Relaxed structures: P4/mmm MnGa(001) on F-43m NiMnSb(100)

9 cells of MnGa(001) on 4 of NiMnSb(100), with [010] along [01-1]; the film is strained by +0.0% and +0.0% in the plane and +0.0% along its normal. The learned potential PET-MAD placed the film on the substrate, for up to three pairs of terminations. DFT then relaxed up to 6 Å on each side of the interface, with the rest of the substrate held and the rest of the film rigid, and the same atoms of each slab alone.

The interface (36 Ga, 52 Mn, 16 Ni and 16 Sb atoms), relaxed in r2SCAN+rVV10:
120
Lattice="8.2965 0 0 0 8.2965 0 0 0 38.4" pbc="T T F"
Mn 0 0 6.774
Mn 4.148 0 6.774
Sb 2.074 2.074 6.774
Sb 6.222 2.074 6.774
Mn 0 4.148 6.774
Mn 4.148 4.148 6.774
Sb 2.074 6.222 6.774
Sb 6.222 6.222 6.774
Ni 0 2.074 8.24
Ni 4.148 2.074 8.24
Ni 0 6.222 8.24
Ni 4.148 6.222 8.24
Sb 0 0 9.707
Sb 4.148 0 9.707
Mn 2.074 2.074 9.707
Mn 6.222 2.074 9.707
Sb 0 4.148 9.707
Sb 4.148 4.148 9.707
Mn 2.074 6.222 9.707
Mn 6.222 6.222 9.707
Ni 2.074 0 11.173
Ni 6.222 0 11.173
Ni 2.074 4.148 11.173
Ni 6.222 4.148 11.173
Mn 4.148 0.038 12.585
Mn 4.148 4.111 12.586
Sb 2.051 6.223 12.566
Sb 6.245 6.223 12.566
Mn 0 0.036 12.708
Sb 2.044 2.074 12.718
Sb 6.252 2.074 12.718
Mn 0 4.113 12.708
Ni 4.148 6.223 13.96
Ni 4.148 2.075 14.127
Ni 0 6.223 14.075
Ni 0 2.075 14.294
Mn 2.066 6.223 15.348
Mn 6.23 6.223 15.348
Sb 4.148 4.163 15.438
Sb 4.148 8.283 15.438
Sb -0.001 4.188 15.762
Sb -0.001 8.258 15.762
Mn 2.079 2.075 16.025
Mn 6.217 2.075 16.028
Ni 2.246 4.486 17.019
Ni 6.049 4.486 17.02
Ni 2.247 7.961 17.02
Ni 6.048 7.961 17.02
Mn 4.147 6.223 17.692
Mn 4.145 0.62 18.448
Mn 4.145 3.531 18.449
Mn 1.46 6.224 18.599
Mn 6.831 6.224 18.602
Mn 1.363 0.732 18.855
Mn 6.922 0.733 18.859
Mn 1.363 3.421 18.856
Mn 6.923 3.421 18.86
Ga 2.829 2.076 20.536
Ga 5.456 2.076 20.538
Ga 2.808 4.868 20.514
Ga 5.478 4.868 20.514
Ga 8.293 4.888 20.537
Ga 2.808 7.582 20.513
Ga 5.478 7.581 20.514
Ga 8.292 7.561 20.537
Ga 8.293 2.076 20.641
Mn 1.381 0.687 22.369
Mn 4.143 0.689 22.382
Mn 6.905 0.687 22.368
Mn 1.381 3.466 22.369
Mn 4.143 3.464 22.382
Mn 6.905 3.466 22.368
Mn 1.379 6.225 22.374
Mn 4.143 6.225 22.378
Mn 6.907 6.225 22.373
Ga 2.76 2.077 24.198
Ga 5.526 2.077 24.198
Ga 8.291 2.077 24.198
Ga 2.76 4.842 24.198
Ga 5.526 4.842 24.198
Ga 8.291 4.842 24.198
Ga 2.76 7.608 24.198
Ga 5.526 7.608 24.198
Ga 8.291 7.608 24.198
Mn 1.378 0.694 26.019
Mn 4.143 0.694 26.019
Mn 6.909 0.694 26.019
Mn 1.378 3.459 26.019
Mn 4.143 3.459 26.019
Mn 6.909 3.459 26.019
Mn 1.378 6.225 26.019
Mn 4.143 6.225 26.019
Mn 6.909 6.225 26.019
Ga 2.76 2.077 27.84
Ga 5.526 2.077 27.84
Ga 8.291 2.077 27.84
Ga 2.76 4.842 27.84
Ga 5.526 4.842 27.84
Ga 8.291 4.842 27.84
Ga 2.76 7.608 27.84
Ga 5.526 7.608 27.84
Ga 8.291 7.608 27.84
Mn 1.378 0.694 29.661
Mn 4.143 0.694 29.661
Mn 6.909 0.694 29.661
Mn 1.378 3.459 29.661
Mn 4.143 3.459 29.661
Mn 6.909 3.459 29.661
Mn 1.378 6.225 29.661
Mn 4.143 6.225 29.661
Mn 6.909 6.225 29.661
Ga 2.76 2.077 31.482
Ga 5.526 2.077 31.482
Ga 8.291 2.077 31.482
Ga 2.76 4.842 31.482
Ga 5.526 4.842 31.482
Ga 8.291 4.842 31.482
Ga 2.76 7.608 31.482
Ga 5.526 7.608 31.482
Ga 8.291 7.608 31.482

The strained slab of P4/mmm MnGa(001) alone (36 Ga and 36 Mn atoms), relaxed in r2SCAN+rVV10:
72
Lattice="8.2965 0 0 0 8.2965 0 0 0 25.92" pbc="T T F"
Mn 1.373 0.696 6.586
Mn 4.138 0.696 6.586
Mn 6.904 0.696 6.586
Mn 1.373 3.462 6.586
Mn 4.138 3.462 6.586
Mn 6.904 3.462 6.586
Mn 1.373 6.227 6.586
Mn 4.138 6.227 6.586
Mn 6.904 6.227 6.586
Ga 2.756 2.079 8.407
Ga 5.521 2.079 8.407
Ga 8.287 2.079 8.407
Ga 2.756 4.844 8.407
Ga 5.521 4.844 8.407
Ga 8.287 4.844 8.407
Ga 2.756 7.61 8.407
Ga 5.521 7.61 8.407
Ga 8.287 7.61 8.407
Mn 1.373 0.696 10.228
Mn 4.138 0.696 10.228
Mn 6.904 0.696 10.228
Mn 1.373 3.462 10.228
Mn 4.138 3.462 10.228
Mn 6.904 3.462 10.228
Mn 1.373 6.227 10.228
Mn 4.138 6.227 10.228
Mn 6.904 6.227 10.228
Ga 2.756 2.079 12.05
Ga 5.521 2.079 12.05
Ga 8.287 2.079 12.05
Ga 2.756 4.844 12.05
Ga 5.521 4.844 12.05
Ga 8.287 4.844 12.05
Ga 2.756 7.61 12.05
Ga 5.521 7.61 12.05
Ga 8.287 7.61 12.05
Mn 1.373 0.696 13.87
Mn 4.138 0.696 13.87
Mn 6.904 0.696 13.87
Mn 1.373 3.462 13.87
Mn 4.138 3.462 13.87
Mn 6.904 3.462 13.87
Mn 1.373 6.227 13.87
Mn 4.138 6.227 13.87
Mn 6.904 6.227 13.87
Ga 2.756 2.079 15.692
Ga 5.521 2.079 15.692
Ga 8.287 2.079 15.692
Ga 2.756 4.844 15.692
Ga 5.521 4.844 15.692
Ga 8.287 4.844 15.692
Ga 2.756 7.61 15.692
Ga 5.521 7.61 15.692
Ga 8.287 7.61 15.692
Mn 1.373 0.696 17.513
Mn 4.138 0.696 17.513
Mn 6.904 0.696 17.513
Mn 1.373 3.462 17.513
Mn 4.138 3.462 17.513
Mn 6.904 3.462 17.513
Mn 1.373 6.227 17.513
Mn 4.138 6.227 17.513
Mn 6.904 6.227 17.513
Ga 2.756 2.079 19.334
Ga 5.521 2.079 19.334
Ga 8.287 2.079 19.334
Ga 2.756 4.844 19.334
Ga 5.521 4.844 19.334
Ga 8.287 4.844 19.334
Ga 2.756 7.61 19.334
Ga 5.521 7.61 19.334
Ga 8.287 7.61 19.334

The interface (36 Ga, 52 Mn, 16 Ni and 16 Sb atoms), relaxed in r2SCAN+rVV10:
120
Lattice="8.2965 0 0 0 8.2965 0 0 0 38.4" pbc="T T F"
Ni 0 2.074 6.516
Ni 4.148 2.074 6.516
Ni 0 6.222 6.516
Ni 4.148 6.222 6.516
Sb 0 0 7.983
Sb 4.148 0 7.983
Mn 2.074 2.074 7.983
Mn 6.222 2.074 7.983
Sb 0 4.148 7.983
Sb 4.148 4.148 7.983
Mn 2.074 6.222 7.983
Mn 6.222 6.222 7.983
Ni 2.074 0 9.45
Ni 6.222 0 9.45
Ni 2.074 4.148 9.45
Ni 6.222 4.148 9.45
Mn 0 0 10.916
Mn 4.148 0 10.916
Sb 2.074 2.074 10.916
Sb 6.222 2.074 10.916
Mn 0 4.148 10.916
Mn 4.148 4.148 10.916
Sb 2.074 6.222 10.916
Sb 6.222 6.222 10.916
Ni 0.001 2.076 12.38
Ni 4.153 2.075 12.384
Ni 0.001 6.223 12.388
Ni 4.153 6.224 12.383
Sb 0.008 0.009 13.845
Sb 4.159 0.004 13.843
Mn 2.076 2.076 13.844
Sb 4.163 4.147 13.838
Mn 2.076 6.229 13.847
Mn 6.233 2.074 13.857
Sb 0.007 4.143 13.858
Mn 6.233 6.22 13.856
Ni 2.082 0.02 15.328
Ni 6.238 0.021 15.326
Ni 2.066 4.141 15.291
Ni 6.26 4.121 15.314
Mn 4.165 4.22 16.668
Mn 4.157 8.223 16.734
Mn 0.022 8.255 16.713
Sb 2.222 2.09 16.821
Mn 0.029 4.186 16.845
Sb 2.156 6.222 16.775
Sb 6.185 6.226 16.77
Sb 6.118 2.056 16.897
Mn 4.263 5.972 18.885
Mn 1.652 0.221 18.975
Mn 7.078 0.296 19.145
Mn 4.317 3.03 19.118
Mn 1.52 3.078 19.228
Mn 7.133 3.069 19.231
Mn 7.161 5.793 19.223
Mn 1.51 5.768 19.317
Mn 4.349 0.33 19.432
Ga 5.692 4.461 20.934
Ga 0.204 1.643 20.968
Ga 2.905 1.694 20.991
Ga 5.753 1.717 21.008
Ga 0.17 4.419 21.034
Ga 2.984 4.445 20.956
Ga 0.192 7.233 20.977
Ga 2.936 7.174 20.975
Ga 5.73 7.153 20.97
Mn 1.568 0.285 22.831
Mn 4.337 0.29 22.756
Mn 7.109 0.288 22.807
Mn 1.573 3.043 22.806
Mn 7.098 3.05 22.811
Mn 4.337 3.065 22.802
Mn 1.575 5.821 22.78
Mn 4.337 5.815 22.825
Mn 7.091 5.823 22.802
Ga 0.188 1.671 24.624
Ga 2.954 1.671 24.624
Ga 5.719 1.671 24.624
Ga 0.188 4.436 24.624
Ga 2.954 4.436 24.624
Ga 5.719 4.436 24.624
Ga 0.188 7.202 24.624
Ga 2.954 7.202 24.624
Ga 5.719 7.202 24.624
Mn 1.571 0.288 26.445
Mn 4.336 0.288 26.445
Mn 7.102 0.288 26.445
Mn 1.571 3.053 26.445
Mn 4.336 3.053 26.445
Mn 7.102 3.053 26.445
Mn 1.571 5.819 26.445
Mn 4.336 5.819 26.445
Mn 7.102 5.819 26.445
Ga 0.188 1.671 28.266
Ga 2.954 1.671 28.266
Ga 5.719 1.671 28.266
Ga 0.188 4.436 28.266
Ga 2.954 4.436 28.266
Ga 5.719 4.436 28.266
Ga 0.188 7.202 28.266
Ga 2.954 7.202 28.266
Ga 5.719 7.202 28.266
Mn 1.571 0.288 30.087
Mn 4.336 0.288 30.087
Mn 7.102 0.288 30.087
Mn 1.571 3.053 30.087
Mn 4.336 3.053 30.087
Mn 7.102 3.053 30.087
Mn 1.571 5.819 30.087
Mn 4.336 5.819 30.087
Mn 7.102 5.819 30.087
Ga 0.188 1.671 31.908
Ga 2.954 1.671 31.908
Ga 5.719 1.671 31.908
Ga 0.188 4.436 31.908
Ga 2.954 4.436 31.908
Ga 5.719 4.436 31.908
Ga 0.188 7.202 31.908
Ga 2.954 7.202 31.908
Ga 5.719 7.202 31.908

The interface (36 Ga, 52 Mn, 16 Ni and 16 Sb atoms), relaxed in r2SCAN+rVV10:
120
Lattice="8.2965 0 0 0 8.2965 0 0 0 38.4" pbc="T T F"
Mn 0 0 6.711
Mn 4.148 0 6.711
Sb 2.074 2.074 6.711
Sb 6.222 2.074 6.711
Mn 0 4.148 6.711
Mn 4.148 4.148 6.711
Sb 2.074 6.222 6.711
Sb 6.222 6.222 6.711
Ni 0 2.074 8.178
Ni 4.148 2.074 8.178
Ni 0 6.222 8.178
Ni 4.148 6.222 8.178
Sb 0 0 9.644
Sb 4.148 0 9.644
Mn 2.074 2.074 9.644
Mn 6.222 2.074 9.644
Sb 0 4.148 9.644
Sb 4.148 4.148 9.644
Mn 2.074 6.222 9.644
Mn 6.222 6.222 9.644
Ni 2.074 0 11.111
Ni 6.222 0 11.111
Ni 2.074 4.148 11.111
Ni 6.222 4.148 11.111
Sb 2.049 2.072 12.524
Sb 6.253 2.072 12.524
Mn 4.149 4.184 12.548
Mn 4.149 8.25 12.548
Mn 0.001 4.182 12.681
Sb 2.047 6.219 12.688
Sb 6.253 6.219 12.688
Mn 0.002 8.253 12.682
Ni 4.152 2.066 13.92
Ni 0.004 2.067 14.073
Ni 4.152 6.213 14.131
Ni 0.003 6.213 14.321
Mn 2.093 2.059 15.335
Mn 6.214 2.059 15.335
Sb 4.155 0.016 15.41
Sb 4.155 4.112 15.411
Sb 0.006 0.034 15.734
Sb 0.006 4.092 15.735
Mn 2.142 6.208 16.171
Mn 6.166 6.207 16.175
Ni 2.38 0.443 17.135
Ni 5.933 0.443 17.135
Ni 2.382 3.668 17.134
Ni 5.929 3.666 17.137
Ga 4.158 2.05 18.256
Ga 4.158 4.87 18.491
Ga 4.159 7.525 18.486
Ga 1.347 2.053 18.586
Ga 6.972 2.052 18.586
Ga 1.351 4.919 18.747
Ga 6.969 4.919 18.744
Ga 1.351 7.471 18.74
Ga 6.968 7.471 18.738
Mn 2.799 0.673 20.371
Mn 5.521 0.673 20.37
Mn 2.8 3.419 20.376
Mn 5.52 3.419 20.374
Mn 0.012 0.69 20.466
Mn 0.011 3.401 20.468
Mn 0.011 6.195 20.528
Mn 2.823 6.195 20.56
Mn 5.498 6.195 20.56
Ga 1.409 2.044 22.248
Ga 4.161 2.044 22.233
Ga 6.911 2.044 22.248
Ga 1.397 4.791 22.27
Ga 4.16 4.77 22.279
Ga 6.924 4.791 22.27
Ga 1.397 7.596 22.27
Ga 4.16 7.617 22.279
Ga 6.924 7.596 22.27
Mn 0.012 0.662 24.095
Mn 2.777 0.662 24.095
Mn 5.543 0.662 24.095
Mn 0.012 3.428 24.095
Mn 2.777 3.428 24.095
Mn 5.543 3.428 24.095
Mn 0.012 6.193 24.095
Mn 2.777 6.193 24.095
Mn 5.543 6.193 24.095
Ga 1.395 2.045 25.916
Ga 4.16 2.045 25.916
Ga 6.926 2.045 25.916
Ga 1.395 4.81 25.916
Ga 4.16 4.81 25.916
Ga 6.926 4.81 25.916
Ga 1.395 7.576 25.916
Ga 4.16 7.576 25.916
Ga 6.926 7.576 25.916
Mn 0.012 0.662 27.737
Mn 2.777 0.662 27.737
Mn 5.543 0.662 27.737
Mn 0.012 3.428 27.737
Mn 2.777 3.428 27.737
Mn 5.543 3.428 27.737
Mn 0.012 6.193 27.737
Mn 2.777 6.193 27.737
Mn 5.543 6.193 27.737
Ga 1.395 2.045 29.558
Ga 4.16 2.045 29.558
Ga 6.926 2.045 29.558
Ga 1.395 4.81 29.558
Ga 4.16 4.81 29.558
Ga 6.926 4.81 29.558
Ga 1.395 7.576 29.558
Ga 4.16 7.576 29.558
Ga 6.926 7.576 29.558
Mn 0.012 0.662 31.379
Mn 2.777 0.662 31.379
Mn 5.543 0.662 31.379
Mn 0.012 3.428 31.379
Mn 2.777 3.428 31.379
Mn 5.543 3.428 31.379
Mn 0.012 6.193 31.379
Mn 2.777 6.193 31.379
Mn 5.543 6.193 31.379

The strained slab of P4/mmm MnGa(001) alone (36 Ga and 36 Mn atoms), relaxed in r2SCAN+rVV10:
72
Lattice="8.2965 0 0 0 8.2965 0 0 0 25.92" pbc="T T F"
Ga 1.399 2.03 6.586
Ga 4.165 2.03 6.586
Ga 6.93 2.03 6.586
Ga 1.399 4.795 6.586
Ga 4.165 4.795 6.586
Ga 6.93 4.795 6.586
Ga 1.399 7.561 6.586
Ga 4.165 7.561 6.586
Ga 6.93 7.561 6.586
Mn 0.017 0.647 8.407
Mn 2.782 0.647 8.407
Mn 5.548 0.647 8.407
Mn 0.017 3.412 8.407
Mn 2.782 3.412 8.407
Mn 5.548 3.412 8.407
Mn 0.017 6.178 8.407
Mn 2.782 6.178 8.407
Mn 5.548 6.178 8.407
Ga 1.399 2.03 10.228
Ga 4.165 2.03 10.228
Ga 6.93 2.03 10.228
Ga 1.399 4.795 10.228
Ga 4.165 4.795 10.228
Ga 6.93 4.795 10.228
Ga 1.399 7.561 10.228
Ga 4.165 7.561 10.228
Ga 6.93 7.561 10.228
Mn 0.017 0.647 12.05
Mn 2.782 0.647 12.05
Mn 5.548 0.647 12.05
Mn 0.017 3.412 12.05
Mn 2.782 3.412 12.05
Mn 5.548 3.412 12.05
Mn 0.017 6.178 12.05
Mn 2.782 6.178 12.05
Mn 5.548 6.178 12.05
Ga 1.399 2.03 13.87
Ga 4.165 2.03 13.87
Ga 6.93 2.03 13.87
Ga 1.399 4.795 13.87
Ga 4.165 4.795 13.87
Ga 6.93 4.795 13.87
Ga 1.399 7.561 13.87
Ga 4.165 7.561 13.87
Ga 6.93 7.561 13.87
Mn 0.017 0.647 15.692
Mn 2.782 0.647 15.692
Mn 5.548 0.647 15.692
Mn 0.017 3.412 15.692
Mn 2.782 3.412 15.692
Mn 5.548 3.412 15.692
Mn 0.017 6.178 15.692
Mn 2.782 6.178 15.692
Mn 5.548 6.178 15.692
Ga 1.399 2.03 17.513
Ga 4.165 2.03 17.513
Ga 6.93 2.03 17.513
Ga 1.399 4.795 17.513
Ga 4.165 4.795 17.513
Ga 6.93 4.795 17.513
Ga 1.399 7.561 17.513
Ga 4.165 7.561 17.513
Ga 6.93 7.561 17.513
Mn 0.017 0.647 19.334
Mn 2.782 0.647 19.334
Mn 5.548 0.647 19.334
Mn 0.017 3.412 19.334
Mn 2.782 3.412 19.334
Mn 5.548 3.412 19.334
Mn 0.017 6.178 19.334
Mn 2.782 6.178 19.334
Mn 5.548 6.178 19.334
